Relaxed point defects in Ti3GaC (Cmcm)

Each is one defect in a periodic cell, named by the atoms that it adds and removes. Nearby atoms may have rearranged, and its site needn't be the most stable one. Unless it was free, the lattice is the bulk crystal's, which may come from another functional.

One interstitial C atom (C17Ga16Ti48), relaxed in r2SCAN with the lattice free:
81
Lattice="-6.2628 0 -8.4573 0 0 16.9146 12.5255 10.6728 8.4573" pbc="T T T"
Ga -3.131 2.654 -2.064
Ga 0 2.678 -2.119
Ti 3.132 6.723 -0.372
Ti -1.557 1.37 -0.33
C -3.131 0.004 0.001
C 0.002 0.004 -0.003
C 1.556 5.352 -0.046
Ti -0.028 3.974 0.313
Ti 4.698 9.317 0.335
Ti -3.131 0.403 2.109
Ti 0.006 0.435 2.109
Ga -1.593 2.66 2.109
Ga 1.585 2.686 2.109
C 3.132 4.164 2.109
Ti 1.631 5.63 2.109
Ti 4.632 5.63 2.109
Ga 3.132 7.95 2.109
Ga 6.234 7.973 2.109
Ti -0.028 3.974 3.905
Ti 4.698 9.317 3.883
Ti 7.817 9.309 3.882
Ti 3.132 3.973 4.052
C -3.131 0.004 4.217
C 0.002 0.004 4.221
C 1.556 5.352 4.265
C 4.708 5.352 4.265
Ti -1.557 1.37 4.548
Ti 1.571 1.363 4.576
Ti 3.132 6.723 4.59
Ti 6.263 6.713 4.563
Ga -3.131 2.654 6.283
Ga 0 2.678 6.338
Ga 4.699 8.028 6.342
Ga 7.827 8.028 6.334
Ti 6.263 10.264 6.338
Ti 9.395 10.263 6.344
Ti 1.549 4.933 6.368
Ti 4.715 4.933 6.368
Ti -1.57 1.363 8.1
Ti 1.557 1.37 8.128
Ti 3.132 6.717 8.113
Ti 6.263 6.713 8.113
C -0.001 0.004 8.454
C 1.563 5.358 8.465
C 4.7 5.358 8.465
Ti 0.029 3.974 8.771
Ti 3.132 3.992 8.801
Ti 4.709 9.309 8.794
Ti 7.829 9.317 8.792
Ti -3.131 0.367 10.566
Ti -0.006 0.435 10.566
Ga -1.585 2.686 10.566
Ga 1.594 2.66 10.566
Ti 1.615 5.781 10.566
Ti 4.648 5.781 10.566
Ga 6.292 7.973 10.566
Ti 3.132 3.992 12.332
Ti 4.709 9.309 12.339
Ti 7.829 9.317 12.341
Ti 0.029 3.974 12.362
C -0.001 0.004 12.678
C 1.563 5.358 12.668
C 4.7 5.358 12.668
Ti -1.57 1.363 13.033
Ti 1.557 1.37 13.005
Ti 3.132 6.717 13.02
Ti 6.263 6.713 13.02
Ti 1.549 4.933 14.765
Ti 4.715 4.933 14.765
Ga 4.699 8.028 14.791
Ga 7.827 8.028 14.799
Ti 6.263 10.264 14.795
Ti 9.394 10.263 14.789
Ti 1.571 1.363 16.557
Ti 6.263 6.713 16.57
C 4.708 5.352 16.868
C 9.394 10.67 16.906
Ti 3.132 3.973 17.081
Ti 7.817 9.309 17.251
Ga 9.394 8.024 19.024
C 9.394 10.67 21.141
